Relaxed point defects in BiS2 (C2/m)

Each is one defect in a periodic cell, named by the atoms that it adds and removes. Nearby atoms may have rearranged, and its site needn't be the most stable one. Unless it was free, the lattice is the bulk crystal's, which may come from another functional.

P in place of one S atom (Bi16PS31, charge -1), loosely relaxed in r2SCAN+rVV10:
48
Lattice="-7.9176 -6.0319 -0.0345 0.9418 -6.0319 9.0553 -6.9757 4.0213 9.0208" pbc="T T T"
S -6.965 -4.017 3.129
Bi -8.905 -6.024 3.424
S -4.453 -6.046 4.201
S -4.439 -2.019 4.182
S -10.414 -3.995 4.782
S -2.493 -2.034 4.799
Bi -5.967 -8.051 5.574
Bi -5.98 -4.018 5.558
Bi -5.895 0.001 5.553
S -7.92 -6.02 5.865
S 0.006 -4.037 5.88
S -7.903 -2.002 5.864
P -3.399 0.023 7.486
S -3.383 -8.035 7.583
S -3.397 -4.003 7.583
S -11.29 -2.007 7.565
Bi -9.52 -7.951 8.024
Bi -9.511 -4.108 8.038
Bi -1.521 -5.99 8.115
Bi -9.429 -0.018 8.079
S -6.064 -10.107 8.568
S -6.069 -6.055 8.551
S -6.086 -2.045 8.563
S -6.085 2.012 8.56
S -7.892 -10.119 9.536
S -7.903 -6.027 9.514
S -7.923 2.054 9.513
S -7.891 -1.874 9.564
Bi -4.524 -8.041 9.938
Bi -12.402 -2.031 9.95
Bi -4.515 -0.013 9.873
Bi -4.501 -4.005 9.97
S -10.579 -8.061 10.452
S -2.672 -6.047 10.485
S -10.582 -4.046 10.455
S -10.576 -0.003 10.454
S -6.02 -6.01 12.158
S -13.943 -4.001 12.163
S -6.02 -2.06 12.195
Bi -7.94 -0.019 12.445
Bi -7.962 -8.017 12.497
Bi -7.977 -4.024 12.532
S -11.431 -6.032 13.234
S -3.494 -4.011 13.236
S -9.499 -6.052 13.891
S -9.489 -1.978 13.856
Bi -5.031 -2.008 14.621
S -6.971 -4.025 14.948

P in place of one S atom (Bi16PS31, charge +1), relaxed in r2SCAN+rVV10:
48
Lattice="-7.9176 -6.0319 -0.0345 0.9418 -6.0319 9.0553 -6.9757 4.0213 9.0208" pbc="T T T"
S -6.993 -4.013 3.129
Bi -8.946 -5.983 3.453
S -4.496 -6.031 4.187
S -4.492 -2.018 4.189
S -10.481 -3.986 4.833
S -2.574 -1.931 4.888
Bi -6.022 -8.058 5.525
Bi -6.002 0.036 5.497
Bi -5.977 -4.009 5.559
S 0.052 -4.126 5.82
S -7.96 -6.022 5.876
S -7.924 -1.992 5.885
S -3.336 -4.054 7.549
S -3.344 -8.027 7.603
S -11.231 -2.012 7.649
S -3.302 0.043 7.583
Bi -9.421 -8.048 8.037
Bi -1.537 -6.02 8.037
Bi -9.309 -4.068 8.121
Bi -9.309 0.083 8.117
S -5.798 -2.033 8.314
S -6.04 -6.08 8.525
S -6.005 2.041 8.537
S -6.013 -10.12 8.555
P -7.613 -1.993 9.368
S -7.874 -10.049 9.453
S -7.874 -6.066 9.486
S -7.853 2.048 9.46
Bi -4.489 -4.051 9.904
Bi -4.423 -0.04 9.913
Bi -4.44 -8.002 9.989
Bi -12.331 -2.005 10.056
S -10.553 -8.07 10.439
S -2.643 -6.021 10.479
S -10.534 -4.065 10.497
S -10.505 0.011 10.481
S -6.747 -2.049 11.325
S -6.066 -6.026 12.149
S -13.983 -3.998 12.127
Bi -8.019 -8.068 12.524
Bi -8.178 -4.161 12.537
Bi -8.139 0.121 12.523
S -11.571 -6.205 13.374
S -3.596 -3.833 13.392
S -9.534 -2.011 13.844
S -9.605 -6.165 13.938
S -6.925 -3.928 14.84
Bi -12.72 -8.036 15.204

P in place of one S atom (Bi16PS31, charge +3), loosely relaxed in r2SCAN+rVV10:
48
Lattice="-7.9176 -6.0319 -0.0345 0.9418 -6.0319 9.0553 -6.9757 4.0213 9.0208" pbc="T T T"
S -7.009 -4.05 3.041
Bi -8.947 -6.076 3.56
S -4.41 -1.897 4.209
S -10.432 -4.043 4.897
S -2.499 -2.093 4.899
Bi -5.977 -3.984 5.412
Bi -6.114 -8.159 5.619
Bi -5.88 0.029 5.646
S -0.017 -3.998 5.882
S -7.842 -2.194 5.925
S -7.88 -6.012 5.956
S -11.276 -1.998 7.431
S -3.405 -4.014 7.626
S -3.396 -8.082 7.734
S -11.257 -5.862 7.739
Bi -9.417 0.081 7.92
Bi -9.523 -7.997 8.106
Bi -9.357 -3.896 8.087
Bi -1.57 -6.004 8.174
S -6.15 -9.851 8.521
S -5.981 -1.961 8.619
S -6.174 1.772 8.577
S -6.094 -6.111 8.693
S -7.962 -9.996 9.512
Bi -12.82 -1.999 9.505
S -7.85 -1.859 9.504
S -7.994 1.991 9.544
S -7.947 -6.001 9.617
Bi -4.504 -4.035 10.006
Bi -4.568 -7.919 10.132
Bi -4.55 -0.139 10.109
S -10.586 -8.086 10.518
S -2.643 -6.01 10.552
S -10.63 -3.716 10.624
S -10.636 -0.299 10.564
P -10.962 -1.983 11.886
S -13.903 -3.987 12.166
S -5.976 -2.003 12.193
S -6 -6.125 12.281
Bi -7.884 0.06 12.405
Bi -8.018 -8.101 12.52
Bi -7.863 -4.091 12.455
S -11.388 -6.084 13.272
S -3.503 -4.068 13.326
S -9.572 -2.017 13.423
S -9.443 -6.017 13.894
Bi -4.961 -2.041 14.603
S -6.994 -4.035 14.93

P in place of one S atom (Bi16PS31, atomic moments summing to 0.6 μB), loosely relaxed in r2SCAN+rVV10:
48
Lattice="-7.9176 -6.0319 -0.0345 0.9418 -6.0319 9.0553 -6.9757 4.0213 9.0208" pbc="T T T"
S -6.977 -3.998 3.148
Bi -8.948 -5.981 3.45
P -4.508 -5.984 4.148
S -4.474 -2.032 4.206
S -10.457 -4.001 4.797
S -2.541 -1.952 4.855
Bi -5.946 -8.028 5.441
Bi -6.01 -0.015 5.545
Bi -5.872 -4.059 5.566
S -7.926 -6.056 5.851
S 0.002 -4 5.927
S -7.972 -1.944 5.877
S -11.305 -2.002 7.54
S -3.386 -8.043 7.586
S -3.37 -4.012 7.576
S -3.381 0.01 7.578
Bi -9.448 -4.012 8.047
Bi -9.448 -8.025 8.061
Bi -1.532 -6.045 8.128
Bi -9.452 -0.021 8.062
S -6.075 -10.09 8.549
S -6.057 -6.068 8.528
S -6.063 -2.023 8.533
S -6.071 1.975 8.518
S -7.91 -10.037 9.504
S -7.898 -6.003 9.473
S -7.903 -1.995 9.484
S -7.907 2.025 9.475
Bi -4.508 -4.027 9.949
Bi -12.434 -2.028 9.921
Bi -4.531 -8.072 9.955
Bi -4.511 -0.025 9.954
S -10.584 -8.059 10.441
S -10.582 -4.036 10.434
S -2.68 -6.052 10.486
S -10.604 -0.026 10.458
S -14.015 -4.061 12.084
S -6.03 -6.02 12.159
S -6.068 -1.988 12.164
Bi -7.983 -8.016 12.517
Bi -8.002 -4.037 12.465
Bi -7.984 0.053 12.544
S -11.456 -6.04 13.162
S -3.526 -4.029 13.219
S -9.531 -6.014 13.827
S -9.547 -2.052 13.796
Bi -5.045 -2.027 14.568
S -7.011 -4.008 14.903

P in place of one S atom (Bi16PS31, charge +2, atomic moments summing to 0.6 μB), relaxed in r2SCAN+rVV10:
48
Lattice="-7.9176 -6.0319 -0.0345 0.9418 -6.0319 9.0553 -6.9757 4.0213 9.0208" pbc="T T T"
S -6.996 -4.025 3.119
Bi -8.963 -5.992 3.459
S -4.5 -6.04 4.176
S -4.503 -2.027 4.168
S -10.489 -3.987 4.832
S -2.593 -1.936 4.889
Bi -6.029 -8.052 5.524
Bi -5.975 -4.015 5.544
Bi -6.014 0.028 5.486
S 0.048 -4.124 5.832
S -7.971 -6.008 5.882
S -7.923 -2.001 5.88
S -3.368 -8.022 7.593
S -3.311 -4.047 7.564
S -11.257 -2.025 7.629
S -3.298 0.045 7.594
Bi -1.507 -6.007 8.038
Bi -9.396 -4.137 8.032
Bi -9.45 0.152 8.023
Bi -9.377 -8.074 8.062
S -5.758 -2.027 8.295
S -6.019 -6.055 8.529
S -6.014 2.033 8.542
S -6.008 -10.115 8.553
P -7.486 -1.938 9.398
S -7.867 -10.071 9.456
S -7.865 -6.046 9.474
S -7.87 2.018 9.451
Bi -4.424 -4.073 9.946
Bi -4.464 -8.002 10.021
Bi -4.371 0.013 9.987
Bi -12.353 -1.993 10.056
S -10.525 -8.052 10.45
S -2.635 -6.033 10.487
S -10.515 -4.047 10.484
S -10.514 0.008 10.455
S -6.686 -2.047 11.331
S -6.075 -6.025 12.143
S -13.997 -4.001 12.132
Bi -8.005 -8.084 12.515
Bi -8.199 -4.171 12.557
Bi -8.164 0.127 12.555
S -11.572 -6.199 13.392
S -3.602 -3.824 13.394
S -9.6 -6.165 13.932
S -9.544 -2.021 13.853
S -6.941 -3.95 14.848
Bi -12.726 -8.057 15.209

Pb in place of one Bi atom (Bi15PbS32, charge +1), loosely relaxed in r2SCAN+rVV10:
48
Lattice="-7.9176 -6.0319 -0.0345 0.9418 -6.0319 9.0553 -6.9757 4.0213 9.0208" pbc="T T T"
Pb -1.322 -0.227 2.886
S -7.12 -4.433 3.698
S -4.457 -2.057 4.317
S -4.39 -5.794 4.357
S -10.466 -4.168 4.721
S -2.483 -1.978 4.829
S -7.703 -5.606 5.336
Bi -5.917 -7.903 5.394
Bi -5.949 0.108 5.482
S 0.035 -3.967 5.939
S -7.893 -1.926 5.94
Bi -5.679 -3.773 6.068
S -3.425 -8.056 7.519
S -3.335 -3.945 7.643
S -11.358 -1.993 7.583
S -3.385 -0.019 7.589
Bi -1.563 -6.076 8.004
Bi -9.509 -3.999 7.969
Bi -9.466 -0.062 8.049
Bi -9.409 -7.989 8.143
S -6.071 -6.018 8.469
S -6.043 1.998 8.55
S -6.092 -10.212 8.582
S -6.045 -2.038 8.588
S -7.9 -5.913 9.425
S -7.926 2 9.413
S -7.912 -10.031 9.547
S -7.921 -2.022 9.464
Bi -4.6 -8.106 9.843
Bi -12.415 -2.05 10.013
Bi -4.496 0.056 10.013
Bi -4.51 -4.004 10.071
S -2.793 -6.128 10.391
S -10.543 -4.047 10.415
S -10.607 0.028 10.441
S -10.547 -8.053 10.49
S -13.903 -4.13 12.046
S -6.038 -6.035 12.141
S -6.043 -2.025 12.165
Bi -7.948 -4.082 12.498
Bi -8.02 -8.202 12.631
Bi -7.993 -0.038 12.584
S -11.399 -5.955 13.211
S -3.539 -3.92 13.193
S -9.474 -6.121 13.854
S -9.43 -2.068 13.952
Bi -5.033 -1.934 14.591
S -6.971 -3.986 14.926

Pb in place of one Bi atom (Bi15PbS32, charge +3), relaxed in r2SCAN+rVV10:
48
Lattice="-7.9176 -6.0319 -0.0345 0.9418 -6.0319 9.0553 -6.9757 4.0213 9.0208" pbc="T T T"
Pb -1.278 0.022 2.816
S -7.006 -4.127 3.163
S -4.286 -1.819 4.138
S -4.393 -6.049 4.192
S -10.379 -4.192 4.668
S -2.346 -1.85 4.684
Bi -5.746 -3.872 5.438
Bi -5.769 -8.186 5.475
Bi -5.943 0.063 5.551
S -0.007 -4.029 5.906
S -7.856 -2.054 5.902
S -7.232 -5.949 6.596
S -3.485 -4.021 7.549
S -3.442 -8.048 7.568
S -11.327 -2.023 7.581
S -3.445 0.071 7.599
Bi -9.612 -8.04 8.02
Bi -1.607 -6.025 8.009
Bi -9.533 -0.068 7.971
Bi -9.496 -3.968 8.131
S -6.455 -6.099 8.511
S -6.1 -10.19 8.567
S -6.103 -1.925 8.579
S -6.102 2.005 8.627
S -7.951 -10.012 9.464
S -7.942 -1.938 9.528
S -7.944 2.133 9.516
S -8.177 -6.091 9.632
Bi -4.538 -8.254 9.969
Bi -4.576 -3.87 9.998
Bi -4.569 0.042 10.01
Bi -12.408 -2.051 10.066
S -10.649 -8.112 10.425
S -2.814 -6.047 10.396
S -10.591 0.01 10.438
S -10.586 -4.004 10.507
S -6 -6.055 12.147
S -13.976 -3.923 12.208
S -5.979 -2.025 12.172
Bi -7.961 -4.027 12.529
Bi -7.901 0.013 12.469
Bi -7.911 -8.087 12.55
S -11.329 -6.131 13.178
S -3.467 -4.016 13.253
S -9.422 -6.04 13.895
S -9.439 -1.997 13.854
Bi -5.028 -2.004 14.612
S -6.952 -4.014 14.948

Pb in place of one Bi atom (Bi15PbS32, charge +2, atomic moments summing to 0.7 μB), relaxed in r2SCAN+rVV10:
48
Lattice="-7.9176 -6.0319 -0.0345 0.9418 -6.0319 9.0553 -6.9757 4.0213 9.0208" pbc="T T T"
Pb -1.245 0.027 2.863
S -6.967 -4.059 3.156
S -4.398 -6.039 4.191
S -4.299 -1.843 4.152
S -10.368 -4.15 4.729
S -2.362 -1.887 4.749
Bi -5.751 -3.862 5.449
Bi -5.777 -8.193 5.47
Bi -5.941 0.059 5.543
S 0.017 -4.027 5.908
S -7.861 -2.033 5.9
S -7.286 -5.977 6.581
S -3.434 -8.05 7.566
S -3.474 -4.025 7.556
S -11.335 -1.999 7.573
S -3.449 0.04 7.594
Bi -9.59 -8.057 8.015
Bi -1.607 -6.038 8.024
Bi -9.499 -0.037 8.001
Bi -9.522 -3.965 8.095
S -6.484 -6.097 8.492
S -6.094 -10.15 8.561
S -6.104 -1.942 8.573
S -6.088 2.011 8.597
S -7.945 -10.008 9.472
S -7.947 -1.98 9.519
S -7.946 2.073 9.489
S -8.197 -6.061 9.632
Bi -4.535 -8.234 9.977
Bi -4.564 -3.882 10.001
Bi -12.438 -2.055 10.031
Bi -4.578 0.04 9.996
S -10.649 -8.114 10.423
S -2.795 -6.038 10.396
S -10.601 0.015 10.439
S -10.606 -4.005 10.484
S -6.007 -6.046 12.148
S -13.955 -3.959 12.192
S -5.979 -2.022 12.173
Bi -7.955 -4.017 12.512
Bi -7.911 0.026 12.497
Bi -7.924 -8.084 12.554
S -11.327 -6.134 13.174
S -3.461 -4.016 13.265
S -9.419 -6.026 13.891
S -9.443 -2 13.86
Bi -5.005 -2.032 14.607
S -6.955 -4.017 14.935

Pb in place of one Bi atom (Bi31PbS64, charge -1), relaxed in r2SCAN+rVV10:
96
Lattice="6.9757 -8.0426 -9.0208 -6.9757 -8.0426 9.0208 -8.8594 -8.0426 -9.0898" pbc="T T T"
S -0.885 -13.975 -14.976
Pb -2.944 -16.078 -14.862
S -4.386 -18.096 -13.277
S -4.386 -14.059 -13.277
Bi 0.022 -14.102 -12.536
S -1.87 -16.077 -12.251
S -1.886 -12.051 -12.212
S -5.275 -20.094 -10.509
S -5.278 -16.076 -10.525
S -5.276 -12.057 -10.51
S 2.631 -10.054 -10.499
Bi -3.422 -18.076 -10.057
Bi -3.424 -14.078 -10.056
Bi -3.434 -10.051 -10.037
S -7.925 -18.099 -9.555
S -7.925 -14.066 -9.554
S -7.928 -22.112 -9.546
S -0.016 -12.086 -9.519
S -7.927 -10.053 -9.546
S -1.851 -16.074 -8.59
S -1.871 -12.06 -8.599
S -1.873 -8.032 -8.595
Bi -6.362 -20.102 -8.09
Bi -6.359 -16.079 -8.116
Bi -6.361 -12.057 -8.089
Bi 1.526 -10.058 -8.108
Bi -6.378 -8.037 -8.101
S -4.506 -18.081 -7.644
S -4.506 -14.081 -7.643
S -4.516 -10.046 -7.632
S 3.345 -8.04 -7.627
S -7.861 -10.14 -5.956
S -7.912 -18.083 -5.939
S -7.911 -14.072 -5.938
S 0.013 -12.058 -5.881
S 0.011 -8.035 -5.895
Bi -9.874 -20.142 -5.617
Bi -9.863 -16.076 -5.611
Bi -1.938 -14.068 -5.596
Bi -9.875 -12.015 -5.615
Bi -1.947 -10.05 -5.59
Bi -1.947 -6.017 -5.59
S -5.375 -20.1 -4.861
S -5.398 -16.079 -4.868
S -5.375 -12.057 -4.86
S -5.413 -8.036 -4.874
S 2.521 -10.075 -4.801
S 2.522 -5.997 -4.802
S -11.362 -18.087 -4.254
S -11.363 -14.069 -4.253
S -3.45 -16.077 -4.243
S -3.429 -12.075 -4.235
S -3.465 -8.035 -4.248
S -3.429 -3.994 -4.236
Bi -6.887 -18.105 -3.527
Bi -6.886 -14.053 -3.526
Bi -6.954 -10.01 -3.514
Bi 1.027 -8.036 -3.47
Bi 1.036 -12.051 -3.449
Bi 1.036 -4.022 -3.449
S -8.848 -16.078 -3.196
S -0.944 -14.081 -3.165
S -8.861 -12.063 -3.19
S -0.937 -10.036 -3.166
S -0.937 -6.034 -3.165
S -12.26 -16.077 -1.481
S -4.345 -14.058 -1.478
S -4.335 -10.038 -1.454
S -4.336 -6.031 -1.455
Bi -2.505 -16.078 -0.992
Bi -10.409 -14.062 -1.015
Bi -2.484 -12.048 -0.979
Bi -2.479 -8.035 -0.967
Bi -2.485 -4.023 -0.979
S -6.998 -16.083 -0.502
S -6.991 -12.038 -0.498
S -6.965 -8.04 -0.47
S -0.934 -14.052 0.441
S -8.846 -12.047 0.422
S -0.934 -2.013 0.441
S -0.922 -10.047 0.452
S -0.923 -6.02 0.453
Bi -5.45 -14.063 0.914
Bi -5.423 -10.043 0.945
Bi -5.423 -6.033 0.944
S -11.491 -14.073 1.39
S -3.577 -12.076 1.416
S -3.568 -8.038 1.432
S -3.577 -4.001 1.417
S -6.963 -12.054 3.139
S -6.945 -8.035 3.137
Bi -8.915 -10.041 3.425
S -4.452 -10.051 4.217
S -4.452 -6.021 4.217
Bi -5.959 -8.036 5.571
S -7.919 -10.033 5.856

Pb in place of one Bi atom (Bi31PbS64, atomic moments summing to 0.7 μB), relaxed in r2SCAN+rVV10:
96
Lattice="6.9757 -8.0426 -9.0208 -6.9757 -8.0426 9.0208 -8.8594 -8.0426 -9.0898" pbc="T T T"
S -0.888 -13.987 -14.99
Pb -2.943 -16.082 -14.842
S -4.387 -18.093 -13.294
S -4.39 -14.068 -13.294
Bi 0.032 -14.101 -12.552
S -1.859 -16.076 -12.248
S -1.884 -12.058 -12.22
S -5.271 -20.095 -10.521
S -5.277 -16.077 -10.533
S -5.272 -12.057 -10.522
S 2.633 -10.052 -10.501
Bi -3.421 -18.076 -10.056
Bi -3.422 -14.078 -10.054
Bi -3.427 -10.052 -10.039
S -7.93 -22.112 -9.552
S -7.927 -18.101 -9.559
S -7.927 -14.064 -9.558
S -7.929 -10.052 -9.551
S -0.017 -12.076 -9.525
S -1.852 -16.074 -8.594
S -1.866 -12.065 -8.604
S -1.866 -8.032 -8.598
Bi -6.36 -20.105 -8.103
Bi -6.361 -16.08 -8.128
Bi -6.359 -12.054 -8.103
Bi 1.528 -10.056 -8.111
Bi -6.368 -8.037 -8.114
S -4.507 -18.083 -7.646
S -4.507 -14.08 -7.644
S -4.512 -10.045 -7.637
S 3.355 -8.038 -7.624
S -7.863 -10.132 -5.968
S -7.909 -18.087 -5.945
S -7.908 -14.071 -5.944
S 0.013 -12.06 -5.892
S 0.013 -8.034 -5.899
Bi -9.867 -20.136 -5.626
Bi -9.862 -16.079 -5.615
Bi -1.941 -14.068 -5.597
Bi -9.867 -12.026 -5.625
Bi -1.947 -10.046 -5.591
Bi -1.946 -6.015 -5.591
S -5.372 -20.097 -4.867
S -5.395 -16.079 -4.869
S -5.371 -12.061 -4.866
S -5.405 -8.037 -4.884
S 2.525 -10.064 -4.806
S 2.524 -6.001 -4.807
S -11.361 -18.091 -4.264
S -11.362 -14.068 -4.263
S -3.461 -8.032 -4.252
S -3.451 -16.076 -4.242
S -3.43 -12.074 -4.238
S -3.43 -3.992 -4.24
Bi -6.884 -18.105 -3.532
Bi -6.884 -14.055 -3.529
Bi 1.035 -12.057 -3.464
Bi -6.945 -10.014 -3.53
Bi 1.027 -8.032 -3.472
Bi 1.034 -4.008 -3.464
S -8.847 -16.079 -3.199
S -0.939 -14.078 -3.167
S -8.86 -12.057 -3.199
S -0.933 -10.039 -3.169
S -0.934 -6.027 -3.168
S -12.251 -16.077 -1.495
S -4.341 -14.057 -1.478
S -4.333 -10.037 -1.467
S -4.333 -6.03 -1.467
Bi -2.497 -16.078 -0.994
Bi -10.404 -14.061 -1.018
Bi -2.483 -12.046 -0.98
Bi -2.479 -8.034 -0.969
Bi -2.485 -4.022 -0.979
S -6.997 -16.082 -0.505
S -6.993 -12.046 -0.505
S -6.972 -8.038 -0.478
S -0.929 -14.057 0.438
S -8.842 -12.042 0.416
S -0.918 -10.047 0.449
S -0.929 -2.006 0.439
S -0.918 -6.016 0.45
Bi -5.447 -14.062 0.911
Bi -5.426 -10.043 0.933
Bi -5.426 -6.03 0.933
S -11.487 -14.074 1.386
S -3.576 -12.07 1.415
S -3.571 -8.037 1.426
S -3.576 -4.004 1.417
S -6.964 -12.048 3.129
S -6.947 -8.033 3.127
Bi -8.918 -10.038 3.422
S -4.447 -10.046 4.206
S -4.447 -6.022 4.205
Bi -5.952 -8.032 5.555
S -7.915 -10.031 5.852

Zr in place of one Bi atom (Bi15S32Zr, charge -1), loosely relaxed in r2SCAN+rVV10:
48
Lattice="-7.9176 -6.0319 -0.0345 0.9418 -6.0319 9.0553 -6.9757 4.0213 9.0208" pbc="T T T"
Zr -9.002 -5.98 2.94
S -7.042 -4.101 3.122
S -4.439 -1.988 4.111
S -4.483 -6.072 4.181
S -2.424 -1.766 4.46
S -10.378 -4.299 4.587
Bi -5.911 -0.007 5.459
Bi -6.094 -7.947 5.591
S -8.069 -5.951 5.643
Bi -6.09 -4.118 5.577
S -0.014 -4.026 5.923
S -7.927 -2.024 5.894
S -3.357 -4.011 7.595
S -11.242 -1.959 7.564
S -3.38 -0.056 7.618
S -3.379 -8.081 7.658
Bi -9.4 -4.026 8.02
Bi -9.48 -7.996 8.097
Bi -1.519 -6.042 8.055
Bi -9.472 -0.035 8.133
S -6.016 -6.07 8.512
S -6.043 -2.043 8.621
S -6.039 2.051 8.644
S -6.054 -10.081 8.73
S -7.862 -6.005 9.437
S -7.897 -2.101 9.541
S -7.905 -10.314 9.734
S -7.867 2.255 9.65
Bi -4.469 -3.996 9.991
Bi -12.369 -2.044 10.014
Bi -4.523 0.011 10.046
Bi -4.502 -8.092 10.068
S -10.52 -4.06 10.435
S -10.578 -8.038 10.483
S -10.55 -0.004 10.536
S -2.435 -6.023 10.558
S -6.097 -6.074 12.148
S -14.078 -3.857 12.161
S -6.019 -1.996 12.203
Bi -8.044 -8.105 12.531
Bi -7.985 -4.014 12.505
Bi -8.024 0.018 12.455
S -3.515 -4.005 13.21
S -11.496 -5.954 13.257
S -9.533 -5.991 13.824
S -9.511 -1.98 13.809
Bi -5.05 -1.957 14.658
S -6.956 -4.025 14.947

Zr in place of one Bi atom (Bi15S32Zr, charge +1), loosely relaxed in r2SCAN+rVV10:
48
Lattice="-7.9176 -6.0319 -0.0345 0.9418 -6.0319 9.0553 -6.9757 4.0213 9.0208" pbc="T T T"
S -6.862 -4.21 2.992
Bi -9.007 -6.033 3.461
S -4.394 -5.99 4.033
S -4.461 -1.994 4.133
S -10.459 -3.975 4.808
S -2.528 -2.084 4.783
Bi -5.94 -8.004 5.454
Bi -5.96 -4.034 5.473
Bi -5.949 -0.021 5.519
S -7.914 -6.03 5.847
S 0.078 -3.908 5.793
S -7.895 -2.108 5.779
S -3.353 -8.031 7.552
S -3.339 -4.035 7.573
S -3.388 0.009 7.57
S -11.468 -1.983 7.827
Bi -9.434 -8.025 8.054
Bi -9.555 -3.965 8.092
Bi -9.552 -0.076 8.076
Bi -1.474 -6.04 8.191
S -6.085 -6.04 8.518
S -6.09 -2.001 8.537
S -5.998 -10.435 8.735
S -5.978 2.257 8.776
S -7.899 -10.036 9.539
S -7.923 -5.98 9.476
S -7.914 -2.003 9.514
S -7.892 2.019 9.574
Bi -4.551 -8.049 9.888
Bi -4.505 -4.01 9.925
Bi -4.54 0.018 9.927
S -10.584 -8.036 10.431
Zr -12.417 -1.994 10.37
S -2.723 -6.088 10.486
S -10.658 -3.958 10.487
S -10.627 -0.048 10.479
S -13.807 -3.786 12.011
S -6.023 -6.065 12.156
S -6.027 -2.039 12.17
Bi -8.044 -8.026 12.431
Bi -7.977 -0.011 12.352
Bi -7.909 -4.04 12.481
S -11.432 -6.092 13.179
S -3.533 -4.027 13.236
S -9.423 -1.92 13.668
S -9.492 -6.117 13.818
Bi -5.032 -2.013 14.62
S -6.978 -4.039 14.947

Zr in place of one Bi atom (Bi15S32Zr, atomic moments summing to 0.6 μB), loosely relaxed in r2SCAN+rVV10:
48
Lattice="-7.9176 -6.0319 -0.0345 0.9418 -6.0319 9.0553 -6.9757 4.0213 9.0208" pbc="T T T"
Zr -8.991 -5.987 2.938
S -7.054 -4.099 3.104
S -4.445 -2.001 4.087
S -4.482 -6.06 4.169
S -2.438 -1.788 4.491
S -10.385 -4.302 4.582
Bi -5.916 -0.007 5.438
Bi -6.087 -4.116 5.535
Bi -6.094 -7.937 5.579
S -8.064 -5.967 5.634
S -0.006 -4.029 5.92
S -7.926 -2.01 5.89
S -3.355 -4.001 7.589
S -11.252 -1.963 7.567
S -3.375 -0.038 7.6
S -3.385 -8.069 7.654
Bi -9.399 -4.034 8.042
Bi -9.483 -7.985 8.082
Bi -1.528 -6.039 8.054
Bi -9.486 -0.04 8.103
S -6.013 -6.085 8.507
S -6.043 -2.068 8.594
S -6.059 -10.066 8.721
S -6.051 2.048 8.654
S -7.857 -5.992 9.436
S -7.895 -2.078 9.525
S -7.906 -10.286 9.691
S -7.871 2.275 9.665
Bi -4.468 -3.982 9.985
Bi -12.377 -2.041 10.007
Bi -4.515 0.009 10.021
Bi -4.482 -8.097 10.069
S -10.536 -4.072 10.435
S -10.575 -8.027 10.469
S -10.541 -0.016 10.512
S -2.439 -6.024 10.554
S -6.109 -6.064 12.142
S -14.07 -3.872 12.159
S -6.022 -2.013 12.178
Bi -7.992 -4.003 12.531
Bi -8.024 0.025 12.489
Bi -8.047 -8.084 12.556
S -11.485 -5.953 13.24
S -3.513 -4.015 13.164
S -9.523 -1.965 13.841
S -9.536 -5.998 13.855
Bi -5.023 -1.972 14.594
S -6.947 -4.026 14.946

Hf in place of one Bi atom (Bi15HfS32, charge +1), relaxed in r2SCAN+rVV10:
48
Lattice="-7.9176 -6.0319 -0.0345 0.9418 -6.0319 9.0553 -6.9757 4.0213 9.0208" pbc="T T T"
S -6.847 -4.228 2.978
Bi -9.007 -6.028 3.444
S -4.391 -5.989 4.024
S -4.465 -1.998 4.127
S -10.462 -3.969 4.8
S -2.532 -2.078 4.779
Bi -5.942 -7.989 5.452
Bi -5.96 -4.041 5.466
Bi -5.957 -0.025 5.509
S -7.925 -6.027 5.84
S 0.08 -3.901 5.792
S -7.895 -2.112 5.767
S -3.358 -8.036 7.551
S -3.342 -4.036 7.573
S -3.396 0.013 7.567
S -11.485 -1.983 7.845
Bi -9.445 -8.023 8.052
Bi -9.562 -3.964 8.098
Bi -9.564 -0.084 8.078
Bi -1.478 -6.042 8.199
S -6.093 -6.039 8.516
S -6.096 -1.996 8.537
S -5.996 -10.457 8.754
S -5.971 2.275 8.798
S -7.904 -10.039 9.544
S -7.933 -5.977 9.474
S -7.92 -2.007 9.516
S -7.893 2.028 9.584
Bi -4.559 -8.05 9.883
Bi -4.509 -4.009 9.924
Bi -4.547 0.025 9.926
S -10.587 -8.033 10.432
Hf -12.417 -1.994 10.37
S -2.733 -6.089 10.486
S -10.677 -3.934 10.488
S -10.651 -0.07 10.479
S -13.793 -3.765 12.003
S -6.029 -6.058 12.15
S -6.033 -2.039 12.171
Bi -8.056 -8.021 12.422
Bi -7.984 -0.005 12.354
Bi -7.909 -4.035 12.487
S -11.438 -6.089 13.18
S -3.537 -4.023 13.233
S -9.422 -1.912 13.668
S -9.498 -6.127 13.817
Bi -5.032 -2.011 14.618
S -6.98 -4.038 14.951

Sn in place of one S atom (Bi16S31Sn, charge -2), loosely relaxed in r2SCAN+rVV10:
48
Lattice="-7.9176 -6.0319 -0.0345 0.9418 -6.0319 9.0553 -6.9757 4.0213 9.0208" pbc="T T T"
S -7.026 -3.97 3.209
Bi -8.908 -6.055 3.445
Sn -4.596 -6.077 3.871
S -4.487 -2.09 4.213
S -10.441 -4.019 4.753
S -2.551 -1.986 4.849
Bi -5.97 -0.02 5.508
Bi -5.836 -4.111 5.643
Bi -5.892 -7.885 5.726
S -8.039 -6.008 5.906
S -7.978 -1.844 5.868
S -0.045 -4.106 5.979
S -11.273 -2.014 7.499
S -3.393 -8.031 7.575
S -3.368 -3.997 7.588
S -3.379 0.013 7.614
Bi -9.406 -8.01 8.024
Bi -1.52 -6.009 7.987
Bi -9.436 -4.005 7.973
Bi -9.441 -0.007 7.983
S -6.064 -10.059 8.549
S -6.015 -6.019 8.515
S -6.061 1.901 8.546
S -6.03 -1.982 8.561
S -7.869 -6.012 9.442
S -7.914 -10.049 9.473
S -7.898 -1.981 9.457
S -7.915 2.025 9.46
Bi -12.447 -2.032 9.928
Bi -4.479 -8.055 9.98
Bi -4.462 -4.018 10.005
Bi -4.506 -0.007 10.007
S -10.551 -8.05 10.432
S -10.547 -4.024 10.392
S -10.593 -0.02 10.393
S -2.648 -6.053 10.455
S -5.994 -6.027 12.13
S -6.027 -2.023 12.166
S -14.036 -4.085 12.259
Bi -7.966 -8.04 12.502
Bi -8.002 -4.016 12.565
Bi -8 -0.042 12.622
S -3.522 -3.954 13.199
S -11.505 -5.895 13.282
S -9.556 -6.075 13.871
S -9.344 -2.112 13.913
Bi -5.012 -1.946 14.578
S -6.917 -4.069 14.932
